Relaxed surfaces of Ti2In2N (R-3m)

Miller indices refer to the conventional cell with roughly a = 3.1 Å, c = 29.3 Å. A slab's termination, or an adsorbate's site, needn't be the most stable one. Unless it was free, the lattice is the bulk crystal's, which may come from another functional.

A (0001) slab (4 In, 2 N and 4 Ti atoms), relaxed in r2SCAN with the first 4 atoms held:
10
Lattice="3.1548 0 0 -1.5774 2.7322 0 0 0 30.983" pbc="T T F"
Ti 0 0 11.816
In 1.577 0.911 14.191
In 0 1.821 16.792
Ti 0 0 19.167
In 0 0 7.306
Ti 1.577 0.911 9.718
N 0 1.821 10.791
N 1.577 0.911 20.192
Ti 0 1.821 21.265
In 0 0 23.677
